Relaxed structures: amorphous In38Sn35Ge15W12 oxide

A learned potential made each cell by melting and quenching, and DFT then relaxed it at 0 K.

A cell of the glass, with its volume free (Ge5In12O64Sn12W4), relaxed in r2SCAN+rVV10:
97
Lattice="10.8191 0 0 0 10.8191 0 0 0 10.8191" pbc="T T T"
O 6.627 6.863 0.009
O 2.483 0.401 0.186
O 10.072 0.254 0.312
O 10.295 5.216 0.421
O 4.48 2.79 0.583
O 7.372 2.101 0.782
O 3.682 8.252 0.82
O 1.7 2.904 0.872
O 9.907 2.738 1.026
O 10.712 7.566 1.127
In 9.29 9.148 1.346
O 4.488 5.249 1.405
O 7.481 10.136 1.361
O 4.858 0.284 1.712
Sn 3.147 10.118 1.709
W 6.743 6.522 1.752
Ge 0.053 5.998 1.953
O 6.951 4.712 2.065
O 8.232 7.308 2.202
In 0.486 1.69 2.291
In 8.4 3.22 2.46
In 5.144 3.439 2.518
O 1.696 5.657 2.487
In 3.44 6.853 2.55
O 5.536 7.419 2.713
O 1.871 0.304 2.933
Sn 6.489 10.8 2.898
O 2.532 8.673 3.027
O 9.284 1.384 3.097
O 9.847 5.148 3.085
O 10.223 9.866 3.054
O 6.528 2.005 3.417
O 3.587 2.666 3.577
O 0.648 2.987 3.947
In 2.334 4.193 4.153
Sn 1.065 9.528 4.169
O 7.808 9.794 4.222
Ge 9.244 0.106 4.319
O 3.776 5.725 4.272
O 5.218 10.412 4.378
O 8.367 3.724 4.506
O 5.814 4.317 4.619
O 0.023 7.976 4.848
Sn 10.225 4.254 4.944
In 3.867 1.136 4.971
O 10.765 0.112 5.274
Sn 6.94 2.726 5.42
O 2.554 10.299 5.374
O 1.132 5.204 5.514
O 8.225 1.09 5.592
O 5.425 7.433 5.568
W 5.101 5.662 5.709
In 6.408 9.285 5.85
O 2.318 7.832 6.233
O 5.298 2.044 6.291
O 2.607 2.304 6.294
O 9.525 5.619 6.36
Sn 0.433 6.864 6.401
O 10.261 2.986 6.606
In 0.843 1.419 6.792
O 3.877 5.017 6.87
O 6.48 5.309 6.91
O 4.691 9.955 6.91
W 3.028 9.336 6.988
O 7.674 2.904 7.4
O 7.617 10.016 7.395
Sn 8.492 1.009 7.608
In 4.019 3.032 7.723
Sn 9.199 4.228 7.872
O 1.982 10.479 7.901
O 10.294 0.367 7.993
O 6.538 7.797 8.11
O 0.134 7.624 8.193
O 3.424 8.271 8.491
O 0.104 4.879 8.765
Sn 6.402 6.021 8.87
O 8.418 5.663 9.085
O 4.146 1.55 9.198
O 1.333 2.002 9.289
Sn 7.246 9.242 9.27
O 9.442 2.708 9.416
O 7.819 0.629 9.521
O 5.748 4.222 9.466
O 2.977 3.888 9.616
In 0.737 10.74 9.649
O 4.288 6.301 9.773
Sn 10.179 6.729 9.794
O 5.582 9.892 9.993
W 2.831 7.641 10.096
O 8.936 8.445 10.109
O 1.525 8.903 10.229
Sn 0.359 3.58 10.29
O 1.714 6.3 10.336
Ge 2.88 2.127 10.426
Ge 4.346 4.6 10.532
In 5.733 1.029 10.583
Ge 8.853 1.575 10.754

A cell of the glass, with its volume free (Ge5In14O67Sn12W4), relaxed in r2SCAN+rVV10:
102
Lattice="11.0267 0 0 0 11.0267 0 0 0 11.0267" pbc="T T T"
O 1.324 7.743 0.298
O 3.196 9.605 0.341
W 7.744 0.963 0.426
O 0.426 5.139 0.486
O 3.557 1.237 0.65
O 0.343 10.768 0.674
Sn 10.144 3.616 0.846
O 7.814 10.104 0.899
O 2.774 3.843 1.034
Ge 0.047 9.018 0.977
O 3.697 6.794 1.154
O 9.673 7.895 1.188
O 8.904 2.005 1.274
Sn 1.915 2.04 1.62
O 6.366 0.9 1.709
O 5.546 3.815 1.695
O 8.871 4.861 1.845
In 2.034 5.626 1.853
O 5.326 8.981 1.89
In 3.602 10.39 2.242
O 0.132 2.935 2.575
In 9.806 6.483 2.702
Sn 6.648 10.174 2.69
O 0.262 9.135 2.829
O 1.935 0.448 2.877
Sn 4.848 7.242 2.894
Ge 4.371 3.845 3.041
In 7.256 4.399 3.144
O 6.573 6.341 3.085
O 0.811 6.501 3.225
O 3.155 2.622 3.259
O 3.725 5.474 3.334
O 3.224 8.51 3.371
O 8.208 10.765 3.609
O 8.476 2.751 3.733
O 8.867 7.861 3.894
O 4.982 10.986 3.862
W 10.19 2.512 4.213
O 5.651 3.495 4.249
Sn 9.724 9.685 4.235
O 10.436 0.749 4.255
Sn 1.511 8.057 4.302
O 9.988 4.804 4.437
O 5.748 8.387 4.542
In 2.232 1.282 4.804
O 0.842 2.949 5.107
In 5.574 1.744 5.301
In 7.48 7.51 5.413
O 0.209 9.09 5.406
O 7.565 5.235 5.489
O 2.673 10.254 5.526
Sn 4.557 9.646 5.553
O 2.416 6.992 5.679
O 8.462 9.426 5.917
O 3.638 2.194 6
O 9.625 2.739 6.076
W 9.502 5.128 6.176
O 5.643 0.03 6.44
O 9.66 6.834 6.425
O 0.92 0.987 6.532
W 0.246 2.574 7.147
O 5.881 3.047 7.148
In 1.189 9.967 7.097
O 10.939 4.548 7.173
O 4.244 5.262 7.17
O 4.343 8.475 7.194
Sn 6.346 5.031 7.308
O 6.609 7.033 7.3
O 7.992 0.871 7.45
Ge 8.572 10.263 7.456
Sn 2.916 6.89 7.596
Sn 3.839 3.258 7.696
O 8.395 4.604 7.697
O 10.267 10.314 7.908
O 1.82 3.142 8.008
O 1.442 8.211 8.092
In 6.188 0.916 8.36
O 10.56 1.899 8.601
O 7.695 9.246 8.599
Sn 5.772 8.356 8.751
O 4.301 1.669 8.886
O 1.661 5.827 8.916
O 1.632 10.95 8.99
O 5.281 10.247 9.311
O 6.569 4.909 9.386
In 0.162 7.179 9.402
O 3.835 7.516 9.439
Ge 8.32 5.029 9.462
O 3.8 4.094 9.578
O 9.194 6.555 9.628
Sn 10.82 0.076 9.762
In 3.456 0.04 9.876
O 8.862 0.423 10.104
In 1.753 4.099 10.054
O 9.185 3.72 10.164
O 10.388 9.036 10.167
O 6.607 1.896 10.328
O 6.462 7.632 10.432
In 8.319 8.41 10.6
O 0.674 2.391 11.018
In 4.822 2.981 10.951
Ge 3.111 7.918 10.974

A cell of the glass, with its volume free (Ge5In12O64Sn12W4), relaxed in r2SCAN+rVV10:
97
Lattice="10.812 0 0 0 10.812 0 0 0 10.812" pbc="T T T"
O 10.031 4.522 0.037
O 3.64 4.709 0.074
O 6.663 0.496 0.161
O 7.53 5.091 0.347
O 9.094 7.398 0.518
O 1.324 6.797 0.721
O 1.488 3.653 0.846
O 1.147 0.706 0.941
O 9.36 1.771 0.861
O 6.338 8.615 1.053
In 5.334 1.704 1.331
W 10.001 0.158 1.457
Ge 3.084 3.96 1.59
O 5.419 4.1 1.817
O 3.649 7.46 1.757
In 10.494 3.81 1.926
O 3.277 10.373 1.881
O 8.587 10.01 2.031
O 3.465 2.337 2.238
Sn 7.888 7.899 2.166
O 7.101 2.204 2.445
Ge 1.912 6.567 2.398
Sn 4.742 9.062 2.429
Sn 2.006 0.939 2.833
O 2.907 5.156 2.849
O 7.926 5.921 2.809
O 5.613 0.189 2.923
O 0.346 5.626 2.883
O 0.195 10.406 2.945
O 0.379 2.184 3.129
Sn 7.002 4.153 3.114
O 6.295 8.111 3.462
O 1.689 7.862 3.581
O 9.239 8.008 3.639
O 9.143 3.799 3.7
Ge 6.809 1.106 3.992
In 9.61 5.994 4.158
O 8.555 0.824 4.276
O 4.014 8.811 4.381
O 5.849 5.251 4.536
O 2.485 0.56 4.633
In 9.749 9.762 4.594
O 6.379 2.829 4.702
Sn 10.155 2.235 4.872
Sn 5.293 7.167 4.896
O 3.45 6.556 5.417
W 2.162 8.009 5.4
O 6.109 0.216 5.498
O 0.447 8.649 5.687
In 4.044 10.7 5.687
O 10.621 0.501 5.805
O 3.828 3.74 5.847
O 0.993 2.939 5.925
W 5.573 3.936 6.127
O 9.398 5.88 6.191
O 8.963 2.93 6.313
O 1.34 6.577 6.402
O 6.105 8.011 6.461
O 8.9 9.332 6.5
O 2.921 9.132 6.596
O 7.16 4.856 6.74
In 2.797 5.233 7.128
In 7.036 9.958 7.106
O 3.27 1.219 7.267
Ge 1.688 2.153 7.326
O 5.831 2.572 7.308
O 4.923 5.365 7.311
In 10.319 7.353 7.283
W 8.915 4.305 7.477
Sn 10.125 10.677 7.653
O 10.608 4.396 8.046
In 6.422 6.717 8.062
O 8.408 0.479 8.429
O 0.711 1.119 8.392
O 2.392 3.452 8.36
O 5.543 10.779 8.419
O 10.614 8.959 8.508
Sn 4.639 1.749 8.681
O 8.288 5.968 8.661
O 7.202 8.598 8.822
O 8.266 3.404 8.88
O 2.388 6.195 8.953
O 10.525 6.52 9.371
In 1.16 4.735 9.826
O 5.358 6.561 9.873
In 7.951 1.774 10
O 5.81 2.857 10.058
O 1.852 8.915 10.141
Sn 6.149 9.612 10.091
Ge 8.943 5.824 10.34
O 3.733 1.33 10.406
In 3.376 7.243 10.44
Sn 0.076 8.134 10.41
O 4.247 9.266 10.407
Sn 5.644 4.787 10.732
O 10.128 9.981 10.792
Sn 2.657 10.543 10.77

A cell of the glass, with its volume free (Ge5In14O67Sn12W4), relaxed in r2SCAN+rVV10:
102
Lattice="10.9805 0 0 0 10.9805 0 0 0 10.9805" pbc="T T T"
O 9.443 5.727 0.173
In 5.295 9.768 0.157
O 3.066 1.79 0.271
O 4.289 8.019 0.258
O 1.969 4.083 0.516
O 9.453 0.921 0.631
O 9.77 8.891 0.594
O 1.63 9.891 0.716
Sn 0.331 5.333 0.94
O 5.567 0.636 1.056
O 7.224 9.478 1.217
In 2.269 8.035 1.398
O 4.854 5.692 1.462
Ge 4.256 1.61 1.57
O 7.075 6.639 1.569
In 10.781 10.431 1.748
O 4.743 3.254 1.765
Sn 8.64 7.746 1.763
Sn 3.245 4.697 1.934
In 7.398 0.523 2.009
O 7.844 2.709 2.013
O 1.853 6.156 2.14
O 0.579 1.372 2.303
In 6.577 4.439 2.331
O 10.697 4.045 2.439
Sn 9.744 2.207 2.464
O 10.182 6.564 2.51
O 0.625 8.864 2.946
O 3.65 0.793 2.972
O 3.493 8.493 3.035
O 9.218 0.269 3.104
O 2.537 3.822 3.581
O 8.749 8.517 3.611
In 1.976 1.828 3.686
O 8.019 5.276 3.832
O 6.669 0.251 3.962
Sn 9.96 5.08 4.021
O 5.748 3.854 4.194
Ge 10.483 8.302 4.153
O 4.217 6.125 4.314
O 9.669 2.881 4.457
W 3.927 7.883 4.65
O 1.672 0.106 4.929
In 8.223 10.261 4.902
In 4.979 0.412 5.04
O 10.509 6.807 5.142
O 5.122 9.185 5.101
In 3.92 3.972 5.162
O 3.58 1.888 5.439
O 10.28 9.524 5.385
In 6.877 4.911 5.549
O 2.447 8.148 5.643
O 1.122 2.504 5.898
O 10.197 4.623 6.101
O 9.02 0.729 6.247
Ge 9.312 2.442 6.189
W 2 0.898 6.493
O 7.817 3.312 6.545
O 7.692 6.568 6.571
O 2.623 4.742 6.683
O 4.784 7.126 6.666
O 5.979 0.977 6.909
O 7.837 9.225 6.923
O 5.309 4.292 6.957
O 3.488 10.726 6.976
Sn 9.636 6.393 7.084
Sn 0.836 3.978 7.291
In 9.88 9.974 7.343
O 0.752 0.094 7.443
In 3.214 8.7 7.573
O 10.262 2.623 7.777
Sn 6.54 7.866 7.762
Sn 4.033 5.609 7.885
In 6.421 2.756 7.997
O 2.681 1.983 8.074
O 0.27 5.763 8.174
O 10.306 7.99 8.183
O 5.091 9.139 8.312
Sn 5.025 0.19 8.462
O 2.599 6.937 8.495
O 8.585 5.295 8.595
O 5.551 6.314 8.983
Ge 0.886 7.298 9.029
O 1.499 9.111 8.96
O 9.478 10.848 9.126
O 1.297 3.616 9.203
O 4.845 2.088 9.262
O 8.091 2.705 9.461
O 3.809 4.375 9.545
Sn 10.026 1.671 9.748
W 2.879 2.849 9.716
O 7.253 7.905 9.77
O 6.527 10.779 9.754
O 3.588 10.584 9.858
O 0.989 1.034 9.979
W 8.524 4.451 10.144
Ge 1.84 10.489 10.066
In 8.26 9.698 10.284
O 10.107 3.473 10.706
O 0.954 6.962 10.761
O 6.895 4.707 10.891
Sn 5.821 6.655 10.943

A cell of the glass, with its volume free (Ge5In12O64Sn12W4), relaxed in r2SCAN+rVV10:
97
Lattice="10.7523 0 0 0 10.7523 0 0 0 10.7523" pbc="T T T"
O 1.838 6.153 0.333
O 7.93 2.141 0.364
O 2.47 2.851 0.433
In 3.622 9.108 0.439
O 7.301 4.719 0.476
O 6.803 8.012 0.488
O 8.042 10.445 0.479
O 10.268 3.362 0.625
Sn 5.944 6.151 0.737
O 0.164 0.887 0.946
O 1.59 8.96 0.898
In 4.394 2.399 1.02
W 0.34 7.24 1.194
O 4.627 4.591 1.274
O 4.261 7.258 1.276
O 4.078 0.229 1.573
O 9.857 6.041 1.603
Sn 1.01 2.676 1.824
In 8.756 4.178 1.8
O 10.015 8.666 1.779
W 7.417 0.912 1.867
Sn 3.127 5.691 1.995
O 6.049 2.024 2.198
In 7.89 8.362 2.311
Sn 0.791 10.232 2.266
O 6.889 6.462 2.571
O 1.521 6.901 2.631
O 8.728 1.538 2.845
O 2.005 4.228 2.785
O 6.946 10.157 2.768
O 1.897 1.191 2.911
Sn 3.643 0.246 3.517
O 10.666 3.147 3.519
O 2.335 9.465 3.459
O 8.009 4.105 3.711
O 10.322 10.468 3.797
O 3.95 6.013 3.904
O 8.553 7.984 4.269
Sn 6.761 5.58 4.352
O 4.787 9.646 4.44
O 4.564 1.625 4.525
O 10.343 5.816 4.476
In 2.424 7.648 4.488
Sn 1.048 4.309 4.738
In 9.138 2.515 4.76
O 5.449 4.119 4.913
O 5.976 7.378 5.045
O 0.446 8.214 5.07
W 9.652 7.148 5.426
Ge 10.751 10.067 5.43
Ge 5.715 2.422 5.532
O 2.75 3.483 5.51
Ge 3.715 4.992 5.46
O 7.388 1.812 5.584
O 2.038 5.869 5.576
O 7.965 5.966 5.88
W 5.445 8.84 5.922
O 10.115 1.007 6.108
O 10.375 3.708 6.156
O 3.585 8.035 6.185
O 6.912 9.789 6.205
O 1.609 10.318 6.213
O 9.561 9.286 6.531
O 4.68 5.538 6.839
In 8.304 0.418 7.152
O 5.417 2.481 7.24
O 9.731 6.829 7.24
O 4.374 10.17 7.22
O 5.738 7.798 7.717
Sn 2.703 9.041 7.666
In 0.998 0.888 7.766
In 7.569 6.711 7.886
O 1.325 7.526 7.857
Sn 9.889 4.005 8.043
O 2.931 1.657 8.342
Ge 4.511 6.475 8.352
Sn 4.857 0.97 8.465
O 8.602 2.449 8.532
In 10.317 8.744 8.545
O 6.834 0.357 8.614
O 8.257 4.949 8.624
O 9.762 0.072 8.835
O 0.702 4.922 8.838
O 0.373 2.472 8.928
O 3.109 5.375 8.914
O 8.236 8.419 8.883
O 1.509 9.959 8.938
In 2.34 3.44 9.193
Ge 1.603 6.418 9.237
O 3.51 7.808 9.184
O 5.789 5.835 9.423
In 6.964 3.509 9.53
Sn 6.891 9.5 9.846
O 5.196 2.454 9.867
O 4.948 10.117 9.962
O 0.054 7.32 10.079
Sn 9.657 1.557 10.211

A cell of the glass, with its volume free (Ge5In14O67Sn12W4), relaxed in r2SCAN+rVV10:
102
Lattice="11.0883 0 0 0 11.0883 0 0 0 11.0883" pbc="T T T"
O 5.46 10.594 0.011
O 0.996 2.56 0.126
O 9.944 7.921 0.07
In 7.633 0.787 0.238
O 4.379 4.858 0.176
O 8.49 4.949 0.232
In 8.159 7.108 0.606
Ge 5.305 8.927 0.75
In 6.414 4.326 0.853
O 1.261 9.279 0.89
O 6.158 2.145 1.022
O 2.388 6.711 0.995
In 4.333 0.851 1.258
O 6.875 8.578 1.292
In 9.537 3.359 1.373
O 9.861 10.015 1.73
O 4.041 9.316 1.883
O 2.759 3.724 1.988
O 11 4.427 2.248
O 7.996 0.812 2.346
Sn 2.368 8.184 2.259
O 10.41 1.592 2.407
O 6.075 5.666 2.41
In 1.242 2.403 2.5
O 8.816 6.772 2.543
O 2.759 0.915 2.595
O 7.804 3.404 2.582
In 4.109 4.971 3.02
O 5.498 0.498 3.106
W 9.656 11.06 3.146
W 6.63 2.074 3.215
O 5.217 3.13 3.244
O 0.428 7.818 3.229
Sn 10.524 5.981 3.39
O 3.454 6.886 3.496
Sn 7.427 6.269 3.944
O 2.533 9.327 3.939
O 0.165 10.592 3.99
O 8.513 10.08 4.151
In 3.735 11.055 4.239
O 6.127 7.768 4.253
O 1.077 5.706 4.468
O 0.903 2.778 4.641
O 9.186 5.577 4.799
O 6.605 4.759 4.945
O 7.07 1.903 4.963
O 3.39 4.146 4.988
Sn 0.844 8.791 4.957
O 9.748 1.267 5.058
Sn 4.181 7.802 5.12
Ge 1.625 4.267 5.177
In 6.96 9.377 5.332
O 4.86 9.695 5.503
O 2.691 0.913 5.795
In 0.563 0.973 5.79
O 8.072 7.672 5.977
O 2.427 8.104 6.173
O 4.672 6.298 6.278
Sn 8.433 1.492 6.449
O 11.024 7.608 6.473
O 0.624 10.082 6.511
Ge 7.004 4.42 6.552
O 7.482 10.868 6.779
O 1.751 4.664 6.921
Sn 3.843 4.635 6.981
Ge 9.377 7.434 7.089
O 8.287 3.348 7.188
O 5.59 3.573 7.157
Sn 2.896 1.101 7.768
O 7.233 5.69 7.812
Sn 1.509 8.83 7.846
O 4.812 0.646 7.953
O 0.948 1.44 7.977
O 9.14 8.987 8.025
O 9.399 0.792 8.153
O 3.425 3.019 8.249
O 9.733 6.181 8.315
In 0.632 5.473 8.484
O 2.779 10.226 8.544
O 6.62 9.283 8.63
W 8.099 10.351 8.628
O 4.383 5.742 8.751
O 1.952 7.165 8.841
O 10.621 3.697 8.892
In 5.425 2.307 9.027
In 4.763 9.994 9.111
Ge 6.071 5.652 9.155
O 7.025 0.851 9.301
In 8.72 4.313 9.28
O 0.255 9.188 9.349
Sn 10.869 1.84 9.634
O 6.551 3.961 9.724
O 1.981 4.945 9.982
Sn 3.238 6.511 10.338
O 6.562 6.663 10.42
O 4.373 8.253 10.405
O 8.713 10.229 10.383
O 3.85 1.886 10.569
O 9.087 2.32 10.686
O 10.99 0.238 10.773
W 10.838 9.508 11.045
Sn 2.773 3.52 11.068
